Relaxed structures: Pnma PbBr2(001) on R-3c Al2O3(01-12)

2 cells of PbBr2(001) on 3 of Al2O3(01-12), with [010] along [2-1-10]; the film is strained by +0.4% and −4.2% in the plane and +1.9% along its normal. The learned potential PET-MAD placed the film on the substrate, for up to three pairs of terminations. DFT then relaxed up to 6 Å on each side of the interface, with the rest of the substrate held and the rest of the film rigid, and the same atoms of each slab alone.

The interface (60 Al, 32 Br, 90 O and 16 Pb atoms), relaxed in r2SCAN+rVV10:
198
Lattice="4.7491 0 0 0 15.3436 0 0 0 50.4" pbc="T T F"
O 3.141 1.017 7.165
O 3.983 3.575 7.167
O 3.141 6.132 7.165
O 3.983 8.689 7.167
O 3.141 11.246 7.165
O 3.983 13.803 7.167
Al 4.614 0.123 7.574
Al 2.51 2.68 7.574
Al 4.614 5.237 7.574
Al 2.51 7.795 7.574
Al 4.614 10.352 7.574
Al 2.51 12.909 7.574
O 0.93 1.597 8.08
O 1.445 4.154 8.08
O 0.93 6.712 8.08
O 1.445 9.268 8.08
O 0.93 11.826 8.08
O 1.445 14.383 8.08
Al 2.357 0.474 8.855
Al 0.019 3.032 8.856
Al 2.357 5.589 8.855
Al 0.019 8.146 8.856
Al 2.357 10.703 8.855
Al 0.019 13.261 8.856
O 3.11 2.291 9.304
O 4.014 4.849 9.305
O 3.11 7.406 9.304
O 4.014 9.964 9.305
O 3.11 12.521 9.304
O 4.014 15.078 9.305
O 1.638 0.562 10.581
O 0.736 3.118 10.582
O 1.638 5.676 10.581
O 0.736 8.232 10.582
O 1.638 10.791 10.581
O 0.736 13.347 10.582
Al 2.376 2.348 10.967
Al 4.748 4.905 10.968
Al 2.376 7.463 10.967
Al 4.748 10.02 10.968
Al 2.376 12.577 10.967
Al 4.748 15.134 10.968
O 3.829 1.233 11.675
O 3.295 3.791 11.675
O 3.829 6.348 11.675
O 3.295 8.905 11.675
O 3.829 11.462 11.675
O 3.295 14.02 11.675
Al 2.375 0.119 12.383
Al 0 2.676 12.383
Al 2.375 5.233 12.383
Al 0 7.79 12.383
Al 2.375 10.348 12.383
Al 0 12.905 12.383
O 1.647 1.909 12.738
O 0.727 4.466 12.738
O 1.647 7.023 12.738
O 0.727 9.58 12.738
O 1.647 12.138 12.738
O 0.727 14.695 12.738
O 3.102 0.206 14.084
O 4.022 2.763 14.084
O 3.102 5.32 14.084
O 4.022 7.878 14.084
O 3.102 10.435 14.084
O 4.022 12.992 14.084
Al 2.375 1.996 14.439
Al 0 4.553 14.439
Al 2.375 7.11 14.439
Al 0 9.668 14.439
Al 2.375 12.225 14.439
Al 0 14.782 14.439
O 0.92 0.881 15.147
O 1.454 3.438 15.147
O 0.92 5.996 15.147
O 1.454 8.553 15.147
O 0.92 11.11 15.147
O 1.454 13.667 15.147
Al 0 2.323 15.855
Al 2.375 4.881 15.855
Al 0 7.438 15.855
Al 2.375 9.995 15.855
Al 0 12.552 15.855
Al 2.375 15.11 15.855
O 3.102 1.556 16.21
O 4.022 4.114 16.21
O 3.102 6.671 16.21
O 4.022 9.228 16.21
O 3.102 11.785 16.21
O 4.022 14.343 16.21
O 0.727 2.411 17.555
O 1.647 4.968 17.555
O 0.727 7.525 17.555
O 1.647 10.082 17.555
O 0.727 12.64 17.555
O 1.647 15.197 17.555
Al 2.375 1.643 17.911
Al 0 4.201 17.911
Al 2.375 6.758 17.911
Al 0 9.315 17.911
Al 2.375 11.873 17.911
Al 0 14.43 17.911
O 3.833 0.529 18.611
O 3.297 3.081 18.608
O 3.826 5.642 18.604
O 3.29 8.201 18.611
O 3.826 10.753 18.608
O 3.298 13.314 18.603
Al 0.004 1.968 19.33
Al 2.373 4.522 19.306
Al 4.744 7.085 19.316
Al 2.371 9.64 19.33
Al 0.001 12.194 19.306
Al 2.38 14.757 19.316
O 1.65 1.204 19.714
O 0.733 3.757 19.702
O 1.633 6.31 19.704
O 0.725 8.876 19.714
O 1.641 11.429 19.702
O 0.741 13.982 19.704
O 4.034 2.048 21.025
O 3.104 4.56 20.971
O 3.998 7.135 20.973
O 3.09 9.72 21.025
O 4.019 12.232 20.971
O 3.126 14.807 20.973
Al 2.385 1.285 21.44
Al 0.005 3.818 21.414
Al 2.341 6.421 21.416
Al 4.739 8.957 21.441
Al 2.369 11.49 21.414
Al 0.034 14.093 21.416
O 0.959 0.156 22.18
O 1.431 2.735 22.194
O 0.896 5.264 22.194
O 1.416 7.828 22.18
O 0.944 10.407 22.194
O 1.478 12.936 22.194
Al 2.467 4.21 22.663
Al 4.597 6.755 22.717
Al 4.657 11.882 22.663
Al 2.526 14.427 22.717
Al 4.676 1.618 22.826
Al 2.448 9.29 22.826
O 3.162 0.744 23.096
O 3.104 5.86 23.082
O 3.962 8.416 23.097
O 4.019 13.531 23.082
O 3.931 3.321 23.213
O 3.192 10.993 23.212
Br 1.044 1.569 25.222
Br 1.331 9.242 25.221
Pb 3.659 3.468 25.901
Pb 3.466 11.14 25.9
Br 3.734 6.563 26.05
Br 3.392 14.236 26.052
Br 1.2 4.317 27.646
Br 1.177 11.988 27.646
Pb 1.299 7.368 27.772
Pb 1.07 15.04 27.773
Br 3.484 1.699 28.443
Br 3.643 9.37 28.442
Br 3.557 5.417 30.132
Br 3.573 13.089 30.132
Pb 1.19 3.462 30.801
Pb 1.19 11.133 30.801
Br 1.19 0.33 30.906
Br 1.19 8.002 30.906
Br 3.566 2.536 32.487
Br 3.566 10.208 32.487
Pb 3.562 7.078 32.589
Pb 3.562 14.75 32.589
Br 1.189 5.148 33.289
Br 1.189 12.82 33.289
Br 1.19 1.31 34.978
Br 1.19 8.981 34.978
Pb 3.567 3.239 35.686
Pb 3.567 10.911 35.686
Br 3.568 6.372 35.787
Br 3.568 14.044 35.787
Br 1.19 4.168 37.366
Br 1.19 11.84 37.366
Pb 1.194 7.296 37.471
Pb 1.194 14.968 37.471
Br 3.568 1.554 38.176
Br 3.568 9.226 38.176
Br 3.559 5.393 39.909
Br 3.559 13.065 39.909
Br 1.194 0.447 40.643
Br 1.194 8.119 40.643
Pb 1.176 3.52 40.882
Pb 1.176 11.192 40.882
Pb 3.562 7.126 42.218
Pb 3.562 14.798 42.218
Br 3.559 2.6 42.552
Br 3.559 10.272 42.552
Br 1.189 5.415 43.213
Br 1.189 13.087 43.213

The strained slab of Pnma PbBr2(001) alone (32 Br and 16 Pb atoms), relaxed in r2SCAN+rVV10:
48
Lattice="4.7491 0 0 0 15.3436 0 0 0 32" pbc="T T F"
Br 1.19 1.653 6.934
Br 1.189 9.326 6.938
Br 3.567 6.508 7.604
Br 3.566 14.183 7.601
Pb 3.561 3.366 7.932
Pb 3.56 11.04 7.932
Pb 1.188 7.426 9.276
Pb 1.185 15.098 9.273
Br 1.192 4.356 9.495
Br 1.189 12.03 9.495
Br 3.564 1.631 10.242
Br 3.567 9.304 10.242
Br 3.569 5.4 11.986
Br 3.569 13.072 11.988
Pb 1.192 3.482 12.654
Pb 1.192 11.154 12.654
Br 1.192 0.351 12.759
Br 1.192 8.023 12.759
Br 3.568 2.557 14.34
Br 3.568 10.229 14.34
Pb 3.565 7.099 14.441
Pb 3.565 14.771 14.441
Br 1.191 5.169 15.142
Br 1.191 12.841 15.142
Br 1.192 1.33 16.831
Br 1.192 9.002 16.831
Pb 3.569 3.26 17.538
Pb 3.569 10.932 17.538
Br 3.57 6.393 17.64
Br 3.57 14.065 17.64
Br 1.192 4.189 19.219
Br 1.192 11.861 19.219
Pb 1.197 7.317 19.324
Pb 1.197 14.989 19.324
Br 3.571 1.575 20.029
Br 3.571 9.246 20.029
Br 3.562 5.414 21.762
Br 3.562 13.086 21.762
Br 1.196 0.468 22.496
Br 1.196 8.139 22.496
Pb 1.179 3.541 22.735
Pb 1.179 11.213 22.735
Pb 3.564 7.147 24.071
Pb 3.564 14.819 24.071
Br 3.562 2.621 24.405
Br 3.562 10.293 24.405
Br 1.191 5.436 25.066
Br 1.191 13.107 25.066
